Relaxed surfaces of HgCd3Te4 (I-42m)

Miller indices refer to the conventional cell with roughly a = 6.6 Å, c = 13.2 Å. A slab's termination, or an adsorbate's site, needn't be the most stable one. Unless it was free, the lattice is the bulk crystal's, which may come from another functional.

A (102) slab (15 Cd, 5 Hg and 20 Te atoms), relaxed in r2SCAN+rVV10:
40
Lattice="6.5183 0 0 0 18.44 0 0 0 23.6112" pbc="T T F"
Te 1.662 6.922 6.942
Te 1.675 2.323 6.974
Te 1.679 11.525 6.995
Te 1.684 16.122 6.969
Hg 0.405 -0.002 7.775
Cd 0.358 4.619 7.778
Cd 0.362 9.224 7.784
Cd 0.373 13.83 7.796
Cd 3.12 2.32 9.384
Hg 2.998 6.926 9.388
Cd 3.106 11.513 9.413
Cd 3.097 16.137 9.39
Te 4.749 0.002 9.506
Te 4.738 4.641 9.527
Te 4.743 9.201 9.539
Te 4.742 13.829 9.534
Cd 6.397 0.006 11.789
Te 1.538 2.309 11.772
Cd 6.397 4.612 11.806
Te 1.538 6.915 11.84
Cd 6.397 9.217 11.823
Te 1.555 11.508 11.814
Hg 6.44 13.832 11.806
Te 1.555 16.156 11.797
Te 4.743 0.022 14.072
Te 4.738 4.582 14.084
Te 4.749 9.221 14.106
Te 4.742 13.835 14.078
Hg 2.998 2.298 14.224
Cd 3.12 6.904 14.227
Cd 3.097 11.527 14.221
Cd 3.106 16.15 14.198
Cd 0.362 -0.001 15.827
Cd 0.358 4.604 15.833
Hg 0.405 9.225 15.836
Cd 0.373 13.834 15.815
Te 1.675 6.901 16.637
Te 1.684 11.541 16.643
Te 1.679 16.139 16.617
Te 1.662 2.302 16.669

A (110) slab (9 Cd, 3 Hg and 12 Te atoms), relaxed in r2SCAN+rVV10 with the first 8 atoms held:
24
Lattice="7.9853 0 0 -2.6645 7.5276 0 0 0 25.9082" pbc="T T F"
Hg 0 0 11.799
Te 2.668 0.943 11.799
Cd 2.66 3.764 11.799
Te 5.322 4.698 11.799
Cd 3.993 0 14.104
Te 6.651 0.943 14.109
Cd -1.332 3.764 14.104
Te 1.326 4.707 14.098
Te 2.758 0.86 6.974
Te 5.431 4.641 6.974
Hg 3.05 3.488 7.788
Cd -2.302 7.271 7.802
Cd 3.915 0.044 9.396
Cd 6.585 3.822 9.396
Te 6.591 0.985 9.537
Te 1.284 4.736 9.54
Te 2.618 0.983 16.365
Te 5.267 4.732 16.365
Cd 7.927 0.041 16.503
Hg 2.539 3.85 16.541
Cd -0.971 3.495 18.122
Cd 1.702 7.276 18.122
Te 6.77 0.859 18.928
Te 1.412 4.646 18.965

A (001) slab (6 Cd, 2 Hg and 8 Te atoms), relaxed in r2SCAN+rVV10:
16
Lattice="6.5183 0 0 0 6.5183 0 0 0 27.4215" pbc="T T F"
Te 1.877 1.402 8.738
Cd 0 3.259 8.706
Te 4.641 5.117 8.738
Hg 0 0 10.406
Cd 3.259 3.259 10.432
Te 4.932 1.675 12.085
Te 1.586 4.844 12.085
Cd 3.259 0 13.609
Cd 0 3.259 13.812
Te 1.673 1.585 15.336
Te 4.845 4.934 15.336
Cd 0 0 16.99
Hg 3.259 3.259 17.015
Cd 3.259 0 18.716
Te 5.136 1.857 18.684
Te 1.382 4.661 18.684

A (105) slab (15 Cd, 5 Hg and 20 Te atoms), relaxed in r2SCAN+rVV10 with the first 18 atoms held:
40
Lattice="6.5183 0 0 -3.2591 17.552 0 0 0 27.9993" pbc="T T F"
Cd 3.259 15.737 11.428
Te 1.626 10.591 11.736
Hg 3.259 5.448 12.033
Te 1.626 0.306 12.331
Cd 0 12.711 12.639
Te 4.893 7.572 12.944
Cd 0 2.423 13.244
Te 1.633 14.825 13.544
Cd 3.259 9.686 13.849
Te 1.626 4.539 14.157
Hg 0 16.949 14.455
Te -1.633 11.806 14.752
Cd 0 6.66 15.06
Te 4.893 1.52 15.365
Cd 3.259 13.923 15.666
Te 1.633 8.773 15.966
Cd 3.259 3.634 16.271
Te -1.633 16.039 16.579
Te 1.996 2.244 7.956
Hg 0.114 0.483 8.508
Te 1.496 16.341 9.231
Cd 0.663 4.065 9.616
Te 2.033 6.456 9.609
Cd 3.353 1.058 10.242
Te -1.209 13.952 10.288
Hg 3.499 12.134 10.708
Te 4.947 3.311 11.055
Cd 0.46 7.947 11.218
Hg -0.015 10.904 17.113
Te 5.074 5.6 17.211
Cd 0.02 0.611 17.545
Cd 3.817 8.013 17.541
Te 1.637 13.035 17.749
Te 1.416 2.979 18.321
Cd 0.023 15.135 18.903
Cd 3.264 1.243 19.135
Te -1.504 9.855 19.19
Cd 3.877 12.401 19.4
Te 1.927 17.088 19.769
Te -1.762 14.471 20.843

A (105) slab (24 Cd, 8 Hg and 32 Te atoms), relaxed in r2SCAN+rVV10 with the first 18 atoms held:
64
Lattice="6.5183 0 0 -3.2591 17.552 0 0 0 35.2641" pbc="T T F"
Cd 0 6.66 15.06
Te 4.893 1.52 15.365
Cd 3.259 13.923 15.666
Te 1.633 8.773 15.966
Cd 3.259 3.634 16.271
Te -1.633 16.039 16.579
Hg 0 10.897 16.877
Te 4.885 5.754 17.174
Cd 0 0.608 17.482
Te 1.633 13.021 17.787
Cd 3.259 7.871 18.087
Te 1.633 2.721 18.388
Cd 0 15.134 18.693
Te -1.633 9.988 19.001
Hg 0 4.845 19.298
Te 1.626 17.255 19.596
Cd 3.259 12.108 19.904
Te 1.633 6.969 20.209
Te 1.98 2.215 7.92
Hg 0.102 0.431 8.475
Te 1.461 16.307 9.233
Te 1.961 6.435 9.539
Cd 0.629 4.022 9.57
Cd 3.39 1.079 10.182
Te -1.339 13.885 10.196
Hg 3.299 12.085 10.753
Te 4.948 3.306 11.077
Cd 0.404 7.902 11.196
Cd 3.317 15.76 11.369
Te 1.364 10.543 11.794
Hg 3.189 5.453 11.93
Te 1.667 0.341 12.288
Cd -0.137 12.958 12.594
Te 4.828 7.585 12.923
Cd -0.005 2.403 13.283
Te 1.699 14.863 13.496
Cd 3.194 9.776 13.891
Te 1.641 4.552 14.087
Hg -0.008 16.942 14.506
Te -1.626 11.845 14.682
Cd 3.256 1.793 20.565
Te -1.649 14.254 20.751
Cd 0.024 9.112 21.147
Te 4.884 3.93 21.371
Hg 3.249 16.376 21.822
Te 1.681 11.185 22.03
Cd 3.153 5.911 22.409
Te 1.591 0.968 22.65
Cd 0.023 13.339 22.853
Te 4.809 8.137 23.127
Cd -0.057 3.155 23.615
Te 1.693 15.382 23.874
Hg 3.245 10.221 24.343
Te 1.744 5.049 24.634
Cd 0.035 17.525 24.734
Cd 0.435 7.481 24.771
Te -1.611 12.396 24.938
Te 4.648 2.329 25.628
Cd 3.374 14.475 26.161
Cd 0.023 0.615 26.365
Te 1.734 9.248 26.448
Cd 0.601 11.78 26.586
Te -1.3 16.472 27.002
Te 1.505 13.844 28.062

A (107) slab (18 Cd, 6 Hg and 24 Te atoms), relaxed in r2SCAN+rVV10 with the first 23 atoms held:
48
Lattice="6.5183 0 0 -3.2591 23.7276 0 0 0 27.8151" pbc="T T F"
Te 4.893 2.906 11.442
Cd 0 8.059 11.668
Te -1.626 13.213 11.895
Cd 0 18.356 12.116
Te -1.633 23.507 12.335
Hg 3.259 4.926 12.564
Te 1.626 10.072 12.793
Cd 3.259 15.223 13.012
Te 1.633 20.366 13.233
Cd 0 1.792 13.46
Te 4.893 6.945 13.687
Cd 0 12.089 13.908
Te -1.633 17.24 14.126
Hg 0 22.386 14.355
Te 1.626 3.804 14.584
Cd 3.259 8.955 14.803
Te 1.633 14.099 15.024
Cd 3.259 19.252 15.251
Te 4.893 0.678 15.478
Cd 0 5.822 15.699
Te 4.885 10.973 15.918
Hg 0 16.119 16.147
Te -1.633 21.265 16.376
Te 4.623 4.721 7.4
Te 1.96 2.217 8.133
Hg 0.028 0.427 8.545
Cd 3.825 6.686 9.05
Cd 0.011 4.014 9.233
Te 1.393 22.359 9.201
Te 5.107 9.131 9.467
Te -1.436 19.621 10.015
Cd 3.277 0.916 10.268
Hg 3.208 17.81 10.424
Te 1.568 6.009 10.607
Te 1.341 16.047 11.073
Hg 3.819 10.758 11.193
Cd 3.243 21.539 11.154
Cd 3.287 2.758 16.589
Cd 3.115 12.686 16.62
Te 1.395 8.095 16.826
Cd 3.27 6.323 17.36
Te 1.796 17.845 17.432
Cd -3.181 23.421 17.49
Cd 0.565 20.269 17.749
Te 5.136 4.523 17.866
Te 1.486 1.843 18.673
Cd 3.36 0.039 19.082
Te 1.941 21.922 19.541
